Relaxed structures: Fm-3m SrCl2(111) on R-3m GeSb2Te4(0001)

7 cells of SrCl2(111) on 9 of GeSb2Te4(0001), with [3-1-2] along [1-210]; the film is strained by −1.9% and −1.9% in the plane and +2.6% along its normal. The learned potential PET-MAD placed the film on the substrate, for up to three pairs of terminations. DFT then relaxed up to 6 Å on each side of the interface, with the rest of the substrate held and the rest of the film rigid, and the same atoms of each slab alone.

The interface (70 Cl, 18 Ge, 36 Sb, 35 Sr and 72 Te atoms), relaxed in r2SCAN+rVV10:
231
Lattice="12.7795 0 0 -6.3898 11.0674 0 0 0 60.48" pbc="T T F"
Te 0.002 2.46 6.956
Te 4.262 2.46 6.956
Te 8.522 2.46 6.956
Te -2.128 6.149 6.956
Te 2.132 6.149 6.956
Te 6.392 6.149 6.956
Te -4.258 9.838 6.956
Te 0.002 9.838 6.956
Te 4.262 9.838 6.956
Sb 2.136 1.232 8.655
Sb 6.395 1.232 8.655
Sb 10.655 1.232 8.655
Sb 0.006 4.921 8.655
Sb 4.265 4.921 8.655
Sb 8.525 4.921 8.655
Sb -2.124 8.61 8.655
Sb 2.136 8.61 8.655
Sb 6.395 8.61 8.655
Te 0.001 0.002 10.665
Te 4.261 0.002 10.665
Te 8.521 0.002 10.665
Te -2.129 3.692 10.665
Te 2.131 3.692 10.665
Te 6.391 3.692 10.665
Te -4.258 7.381 10.665
Te 0.001 7.381 10.665
Te 4.261 7.381 10.665
Ge 0 2.459 12.322
Ge 4.26 2.459 12.322
Ge 8.52 2.459 12.322
Ge -2.13 6.149 12.322
Ge 2.13 6.149 12.322
Ge 6.39 6.149 12.322
Ge -4.26 9.838 12.322
Ge 0 9.838 12.322
Ge 4.26 9.838 12.322
Te 2.13 1.23 14.011
Te 6.39 1.23 14.011
Te 10.65 1.23 14.011
Te 0 4.919 14.011
Te 4.26 4.919 14.011
Te 8.52 4.919 14.011
Te -2.13 8.608 14.011
Te 2.13 8.608 14.011
Te 6.39 8.608 14.011
Sb 0 0 16.019
Sb 4.26 0 16.019
Sb 8.52 0 16.019
Sb -2.13 3.689 16.019
Sb 2.13 3.689 16.019
Sb 6.39 3.689 16.019
Sb -4.26 7.378 16.019
Sb 0 7.378 16.019
Sb 4.26 7.378 16.019
Te 0 2.459 17.719
Te 4.26 2.459 17.719
Te 8.52 2.459 17.719
Te -2.13 6.149 17.719
Te 2.13 6.149 17.719
Te 6.39 6.149 17.719
Te -4.26 9.838 17.719
Te 0 9.838 17.719
Te 4.26 9.838 17.719
Te 2.13 1.23 20.675
Te 6.39 1.23 20.675
Te 10.65 1.23 20.675
Te 0 4.919 20.675
Te 4.26 4.919 20.675
Te 8.52 4.919 20.675
Te -2.13 8.608 20.675
Te 2.13 8.608 20.675
Te 6.39 8.608 20.675
Sb 0 0 22.375
Sb 4.26 0 22.375
Sb 8.52 0 22.375
Sb -2.13 3.689 22.375
Sb 2.13 3.689 22.375
Sb 6.39 3.689 22.375
Sb -4.26 7.378 22.375
Sb 0 7.378 22.375
Sb 4.26 7.378 22.375
Te 0 2.459 24.383
Te 4.26 2.459 24.383
Te 8.52 2.459 24.383
Te -2.13 6.149 24.383
Te 2.13 6.149 24.383
Te 6.39 6.149 24.383
Te -4.26 9.838 24.383
Te 0 9.838 24.383
Te 4.26 9.838 24.383
Ge 2.13 1.23 26.072
Ge 6.39 1.23 26.072
Ge 10.65 1.23 26.072
Ge 0 4.919 26.072
Ge 4.26 4.919 26.072
Ge 8.52 4.919 26.072
Ge -2.13 8.608 26.072
Ge 2.13 8.608 26.072
Ge 6.39 8.608 26.072
Te 6.39 3.686 27.746
Te 10.641 3.682 27.749
Te 4.266 7.373 27.749
Te 4.273 0.009 27.751
Te 2.108 3.708 27.753
Te -4.23 7.388 27.75
Te -0.001 7.382 27.752
Te 2.133 11.036 27.751
Te -6.38 11.065 27.755
Sb 4.258 2.452 29.733
Sb 8.524 2.464 29.726
Sb 6.384 6.154 29.714
Sb 0.008 2.461 29.792
Sb -2.126 6.147 29.759
Sb 2.132 6.154 29.759
Sb -4.268 9.83 29.78
Sb -0.005 9.838 29.769
Sb 4.251 9.851 29.781
Te 6.341 1.25 31.428
Te 8.52 4.874 31.407
Te 4.292 4.955 31.409
Te 2.123 1.247 31.47
Te 10.629 1.221 31.469
Te 0.026 4.911 31.478
Te -2.137 8.581 31.478
Te 2.138 8.637 31.483
Te 6.42 8.598 31.454
Cl 0.207 7.31 34.737
Cl 7.562 0.985 34.818
Cl -0.692 2.575 34.753
Cl 4.759 8.889 34.774
Cl -3.433 10.475 34.756
Cl 3.852 4.113 34.85
Cl 8.417 5.768 34.855
Sr 4.783 1.498 35.914
Sr 9.358 3.099 35.917
Sr 1.112 4.673 35.89
Sr 5.679 6.264 35.925
Sr -2.518 7.856 35.887
Sr 2.043 9.409 35.882
Sr -6.176 11.004 35.892
Cl -1.603 5.212 36.949
Cl 2.937 6.783 36.949
Cl -0.692 9.94 36.947
Cl 10.272 0.459 36.955
Cl 2.029 2.025 36.955
Cl 6.609 3.617 36.954
Cl 7.509 8.388 36.954
Cl 4.778 1.512 38.939
Cl 9.345 3.097 38.941
Cl 1.128 4.674 38.938
Cl 5.689 6.258 38.939
Cl -2.526 7.84 38.935
Cl 2.04 9.421 38.935
Cl -6.177 11.002 38.949
Sr 10.255 0.461 39.986
Sr 2.04 2.042 39.986
Sr 6.604 3.623 39.986
Sr -1.612 5.204 39.986
Sr 2.952 6.785 39.986
Sr 7.517 8.366 39.986
Sr -0.699 9.947 39.986
Cl 7.516 0.987 41.042
Cl -0.699 2.568 41.042
Cl 3.865 4.149 41.042
Cl 8.429 5.73 41.042
Cl 0.214 7.311 41.042
Cl 4.778 8.892 41.042
Cl -3.437 10.473 41.042
Cl 10.255 0.461 43.055
Cl 2.04 2.042 43.055
Cl 6.604 3.623 43.055
Cl -1.611 5.204 43.055
Cl 2.953 6.785 43.055
Cl 7.517 8.366 43.055
Cl -0.698 9.947 43.055
Sr 7.517 0.988 44.111
Sr -0.699 2.569 44.111
Sr 3.865 4.15 44.111
Sr 8.429 5.731 44.111
Sr 0.214 7.312 44.111
Sr 4.778 8.893 44.111
Sr -3.437 10.474 44.111
Cl 4.778 1.514 45.167
Cl 9.342 3.095 45.167
Cl 1.127 4.676 45.167
Cl 5.691 6.257 45.167
Cl -2.525 7.838 45.167
Cl 2.04 9.419 45.167
Cl -6.176 11 45.167
Cl 7.517 0.988 47.18
Cl -0.698 2.569 47.18
Cl 3.866 4.15 47.18
Cl 8.43 5.731 47.18
Cl 0.214 7.312 47.18
Cl 4.778 8.893 47.18
Cl -3.437 10.474 47.18
Sr 4.778 1.515 48.236
Sr 9.342 3.096 48.236
Sr 1.127 4.677 48.236
Sr 5.691 6.258 48.236
Sr -2.524 7.839 48.236
Sr 2.04 9.42 48.236
Sr -6.176 11.001 48.236
Cl 10.255 0.458 49.286
Cl 2.04 2.039 49.286
Cl 6.604 3.62 49.286
Cl -1.611 5.201 49.286
Cl 2.953 6.782 49.286
Cl 7.517 8.363 49.286
Cl -0.699 9.944 49.286
Cl 4.777 1.526 51.283
Cl 9.342 3.107 51.283
Cl 1.126 4.688 51.283
Cl 5.69 6.269 51.283
Cl -2.525 7.85 51.283
Cl 2.039 9.431 51.283
Cl -6.176 11.012 51.283
Sr 10.256 0.468 52.336
Sr 2.04 2.049 52.336
Sr 6.604 3.63 52.336
Sr -1.611 5.211 52.336
Sr 2.953 6.792 52.336
Sr 7.517 8.373 52.336
Sr -0.698 9.954 52.336
Cl 7.516 0.999 53.497
Cl -0.699 2.58 53.497
Cl 3.865 4.161 53.497
Cl 8.429 5.742 53.497
Cl 0.214 7.324 53.497
Cl 4.778 8.905 53.497
Cl -3.438 10.486 53.497

The strained slab of Fm-3m SrCl2(111) alone (70 Cl and 35 Sr atoms), relaxed in r2SCAN+rVV10:
105
Lattice="12.7795 0 0 -6.3898 11.0674 0 0 0 32" pbc="T T F"
Cl 7.517 0.986 6.615
Cl -0.699 2.567 6.615
Cl 3.866 4.148 6.615
Cl 8.43 5.729 6.615
Cl 0.214 7.31 6.615
Cl 4.778 8.891 6.615
Cl -3.437 10.472 6.615
Sr 4.777 1.514 7.774
Sr 9.341 3.095 7.774
Sr 1.126 4.676 7.774
Sr 5.69 6.257 7.774
Sr -2.525 7.838 7.774
Sr 2.039 9.419 7.774
Sr -6.176 11 7.774
Cl 10.255 0.459 8.827
Cl 2.039 2.04 8.827
Cl 6.603 3.621 8.827
Cl -1.612 5.202 8.827
Cl 2.952 6.784 8.827
Cl 7.516 8.365 8.827
Cl -0.699 9.946 8.827
Cl 4.778 1.514 10.823
Cl 9.342 3.096 10.823
Cl 1.127 4.676 10.823
Cl 5.691 6.258 10.823
Cl -2.524 7.839 10.823
Cl 2.04 9.42 10.823
Cl -6.176 11.001 10.823
Sr 10.255 0.461 11.873
Sr 2.04 2.042 11.873
Sr 6.604 3.623 11.873
Sr -1.611 5.204 11.873
Sr 2.953 6.785 11.873
Sr 7.517 8.366 11.873
Sr -0.699 9.947 11.873
Cl 7.517 0.987 12.929
Cl -0.699 2.568 12.929
Cl 3.865 4.149 12.929
Cl 8.43 5.73 12.929
Cl 0.214 7.311 12.929
Cl 4.778 8.892 12.929
Cl -3.437 10.473 12.929
Cl 10.256 0.461 14.943
Cl 2.04 2.042 14.943
Cl 6.604 3.623 14.943
Cl -1.611 5.204 14.943
Cl 2.953 6.785 14.943
Cl 7.517 8.366 14.943
Cl -0.698 9.947 14.943
Sr 7.517 0.988 15.998
Sr -0.699 2.569 15.998
Sr 3.865 4.15 15.998
Sr 8.43 5.731 15.998
Sr 0.214 7.312 15.998
Sr 4.778 8.893 15.998
Sr -3.437 10.474 15.998
Cl 4.778 1.514 17.054
Cl 9.342 3.095 17.054
Cl 1.127 4.676 17.054
Cl 5.691 6.257 17.054
Cl -2.524 7.838 17.054
Cl 2.04 9.419 17.054
Cl -6.176 11 17.054
Cl 7.517 0.988 19.067
Cl -0.698 2.569 19.067
Cl 3.866 4.15 19.067
Cl 8.43 5.731 19.067
Cl 0.215 7.312 19.067
Cl 4.779 8.893 19.067
Cl -3.437 10.474 19.067
Sr 4.778 1.515 20.123
Sr 9.342 3.096 20.123
Sr 1.127 4.677 20.123
Sr 5.691 6.258 20.123
Sr -2.524 7.839 20.123
Sr 2.04 9.42 20.123
Sr -6.176 11.001 20.123
Cl 10.255 0.457 21.174
Cl 2.04 2.039 21.174
Cl 6.604 3.62 21.174
Cl -1.611 5.201 21.174
Cl 2.953 6.782 21.174
Cl 7.517 8.363 21.174
Cl -0.699 9.944 21.174
Cl 4.778 1.525 23.17
Cl 9.342 3.106 23.17
Cl 1.126 4.687 23.17
Cl 5.69 6.268 23.17
Cl -2.525 7.849 23.17
Cl 2.039 9.431 23.17
Cl -6.176 11.012 23.17
Sr 10.256 0.467 24.223
Sr 2.041 2.048 24.223
Sr 6.605 3.629 24.223
Sr -1.611 5.21 24.223
Sr 2.953 6.792 24.223
Sr 7.517 8.373 24.223
Sr -0.698 9.954 24.223
Cl 7.516 0.999 25.385
Cl -0.699 2.58 25.385
Cl 3.865 4.161 25.385
Cl 8.429 5.742 25.385
Cl 0.214 7.323 25.385
Cl 4.778 8.904 25.385
Cl -3.438 10.485 25.385
